Relaxed structures: Fm-3m LiBr(100) on I4/mmm Tb2O2Te(102)

4 cells of LiBr(100) on 1 of Tb2O2Te(102), with [011] along [010]; the film is strained by +1.8% and −4.5% in the plane and +1.0% along its normal. The learned potential PET-MAD placed the film on the substrate, for up to three pairs of terminations. DFT then relaxed up to 6 Å on each side of the interface, with the rest of the substrate held and the rest of the film rigid, and the same atoms of each slab alone.

The interface (28 Br, 28 Li, 28 O, 28 Tb and 14 Te atoms), relaxed in r2SCAN+rVV10:
126
Lattice="3.9171 0 0 0 14.6979 0 0 0 56" pbc="T T F"
Tb 3.917 8.597 7.448
O 1.957 9.524 7.693
Te 1.952 6.065 7.802
O 1.959 2.408 7.898
Tb 0 3.317 8.441
Tb 1.959 0.509 9.073
O 3.917 8.83 9.531
Te 3.909 12.558 9.451
O 0 1.444 9.557
Tb 1.957 9.795 9.967
Tb 3.916 6.849 10.597
Te 1.96 4.132 11.131
O 1.958 7.823 11.136
O 1.959 0.498 11.236
Tb 3.916 1.386 11.814
Tb 1.958 13.172 12.21
O 0 6.765 12.793
Te 0 10.439 12.793
O 0 14.114 12.793
Tb 1.959 7.693 13.377
Tb 0 4.793 13.866
Te 1.959 2.046 14.45
O 1.959 5.721 14.45
O 1.959 13.07 14.45
Tb 0 13.998 15.034
Tb 1.959 11.098 15.523
O 0 4.677 16.107
Te 0 8.351 16.107
O 0 12.026 16.107
Tb 1.959 5.605 16.692
Tb 0 2.705 17.18
O 1.959 3.633 17.764
O 1.959 10.982 17.764
Te 1.959 14.656 17.764
Tb 0 11.91 18.349
Tb 1.959 9.01 18.837
O 0 2.589 19.422
Te 0 6.264 19.422
O 0 9.938 19.422
Tb 1.959 3.517 20.006
Tb 0 0.618 20.494
O 1.959 1.545 21.079
O 1.959 8.894 21.079
Te 1.959 12.569 21.079
Tb 0 9.822 21.663
Tb 1.959 6.923 22.151
O 0 0.501 22.736
Te 0 4.176 22.736
O 0 7.85 22.736
Tb 1.959 1.429 23.32
Tb 0 13.228 23.808
O 1.959 6.806 24.393
Te 1.959 10.481 24.393
O 1.959 14.155 24.393
Tb 0 7.758 24.995
Tb 1.958 4.843 25.441
O 3.917 5.746 26.041
O 0 13.082 26.045
Te 3.913 2.137 26.074
Tb 1.959 14.044 26.605
Tb 0 11.075 27.191
O 1.959 12.051 27.631
O 1.958 4.767 27.732
Te 1.957 8.359 27.74
Tb 3.916 5.746 28.233
Tb 1.959 2.848 28.803
Te 0.001 0.091 29.242
O 0 3.777 29.445
O 0.001 11.296 29.488
Tb 1.959 12.183 29.761
Li 3.916 4.091 31.282
Br 1.971 6.115 31.273
Li 0.007 7.882 31.816
Li 0 0.569 31.952
Br 1.958 2.398 31.996
Br 1.96 9.764 32.01
Li 0.002 11.391 32.482
Br 1.959 13.324 32.457
Br 0.003 7.788 34.665
Li 1.959 2.39 34.782
Br 0.002 4.204 34.817
Li 1.96 9.619 34.823
Br 0.001 0.538 34.9
Li 1.961 5.938 34.916
Br 0.001 11.454 35.001
Li 1.959 13.422 35.023
Li 0.001 0.482 37.623
Br 1.96 2.32 37.623
Li 0.001 4.157 37.623
Br 1.96 5.994 37.623
Li 0.001 7.831 37.623
Br 1.96 9.669 37.623
Li 0.001 11.506 37.623
Br 1.96 13.343 37.623
Br 0.001 0.482 40.372
Li 1.96 2.32 40.372
Br 0.001 4.157 40.372
Li 1.96 5.994 40.372
Br 0.001 7.831 40.372
Li 1.96 9.669 40.372
Br 0.001 11.506 40.372
Li 1.96 13.343 40.372
Li 0.001 0.482 43.121
Br 1.96 2.32 43.121
Li 0.001 4.157 43.121
Br 1.96 5.994 43.121
Li 0.001 7.831 43.121
Br 1.96 9.669 43.121
Li 0.001 11.506 43.121
Br 1.96 13.343 43.121
Br 0.007 0.481 45.824
Br 0.007 4.155 45.824
Br 0.007 7.83 45.824
Br 0.007 11.504 45.824
Li 1.973 2.326 45.911
Li 1.973 6.001 45.911
Li 1.973 9.675 45.911
Li 1.973 13.35 45.911
Li 3.916 0.483 48.393
Li 3.916 4.157 48.393
Li 3.916 7.832 48.393
Li 3.916 11.506 48.393
Br 1.957 2.316 48.637
Br 1.957 5.99 48.637
Br 1.957 9.665 48.637
Br 1.957 13.339 48.637

The slab of I4/mmm Tb2O2Te(102) alone (28 O, 28 Tb and 14 Te atoms), relaxed in r2SCAN+rVV10:
70
Lattice="3.9171 0 0 0 14.6979 0 0 0 35.84" pbc="T T F"
Tb 3.917 8.597 6.774
O 1.957 9.524 7.02
Te 1.952 6.065 7.128
O 1.959 2.408 7.224
Tb 0 3.317 7.767
Tb 1.959 0.509 8.399
Te 3.909 12.558 8.777
O 0 1.444 8.883
O 3.917 8.83 8.857
Tb 1.957 9.795 9.293
Tb 3.916 6.849 9.923
Te 1.96 4.132 10.457
O 1.958 7.823 10.462
O 1.959 0.498 10.562
Tb 3.916 1.386 11.14
Tb 1.958 13.172 11.536
O 0 6.765 12.119
Te 0 10.439 12.119
O 0 14.114 12.119
Tb 1.959 7.693 12.704
Tb 0 4.793 13.192
Te 1.959 2.046 13.776
O 1.959 5.721 13.776
O 1.959 13.07 13.776
Tb 0 13.998 14.361
Tb 1.959 11.098 14.849
O 0 4.677 15.433
Te 0 8.351 15.433
O 0 12.026 15.433
Tb 1.959 5.605 16.018
Tb 0 2.705 16.506
O 1.959 3.633 17.091
O 1.959 10.982 17.091
Te 1.959 14.656 17.091
Tb 0 11.91 17.675
Tb 1.959 9.01 18.163
O 0 2.589 18.748
Te 0 6.264 18.748
O 0 9.938 18.748
Tb 1.959 3.517 19.332
Tb 0 0.618 19.82
O 1.959 1.545 20.405
O 1.959 8.894 20.405
Te 1.959 12.569 20.405
Tb 0 9.822 20.989
Tb 1.959 6.923 21.478
O 0 0.501 22.062
Te 0 4.176 22.062
O 0 7.85 22.062
Tb 1.959 1.429 22.646
Tb 0 13.228 23.135
O 1.959 6.806 23.719
Te 1.959 10.481 23.719
O 1.959 14.155 23.719
Tb 0 7.762 24.319
Tb 1.958 4.825 24.71
O 3.917 5.728 25.295
Te 3.913 2.102 25.393
O 0 13.092 25.392
Tb 1.959 14.073 25.939
Tb 0.001 11.099 26.58
O 1.957 4.779 26.974
O 1.959 12.091 27.009
Te 1.958 8.347 27.085
Tb 3.916 5.731 27.474
Tb 1.958 2.9 28.105
Te 0.003 0.149 28.747
O 3.916 3.82 28.656
O 0.001 11.386 28.84
Tb 1.96 12.329 29.1

The strained slab of Fm-3m LiBr(100) alone (28 Br and 28 Li atoms), relaxed in r2SCAN+rVV10:
56
Lattice="3.9171 0 0 0 14.6979 0 0 0 30.24" pbc="T T F"
Br 1.961 2.304 6.857
Br 1.96 5.976 6.856
Br 1.96 9.653 6.857
Br 1.961 13.328 6.851
Li 0 0.47 7.106
Li 0 4.151 7.109
Li 3.915 7.816 7.109
Li 0.001 11.495 7.101
Li 1.957 2.312 9.565
Li 1.957 5.989 9.586
Li 1.957 9.666 9.574
Li 1.957 13.337 9.572
Br 0 0.471 9.673
Br 0 4.147 9.676
Br 0 7.822 9.676
Br 0 11.496 9.673
Li 3.916 0.473 12.375
Br 1.958 2.31 12.375
Li 3.916 4.147 12.375
Br 1.958 5.985 12.375
Li 3.916 7.822 12.375
Br 1.958 9.659 12.375
Li 3.916 11.496 12.375
Br 1.958 13.334 12.375
Br 3.916 0.473 15.124
Li 1.958 2.31 15.124
Br 3.916 4.147 15.124
Li 1.958 5.985 15.124
Br 3.916 7.822 15.124
Li 1.958 9.659 15.124
Br 3.916 11.496 15.124
Li 1.958 13.334 15.124
Li 3.916 0.473 17.873
Br 1.958 2.31 17.873
Li 3.916 4.147 17.873
Br 1.958 5.985 17.873
Li 3.916 7.822 17.873
Br 1.958 9.659 17.873
Li 3.916 11.496 17.873
Br 1.958 13.334 17.873
Br 0.005 0.471 20.575
Br 0.005 4.146 20.575
Br 0.005 7.82 20.575
Br 0.005 11.495 20.575
Li 1.971 2.317 20.663
Li 1.971 5.991 20.663
Li 1.971 9.666 20.663
Li 1.971 13.34 20.663
Li 3.914 0.473 23.145
Li 3.914 4.147 23.145
Li 3.914 7.822 23.145
Li 3.914 11.496 23.145
Br 1.955 2.306 23.389
Br 1.955 5.981 23.389
Br 1.955 9.655 23.389
Br 1.955 13.33 23.389
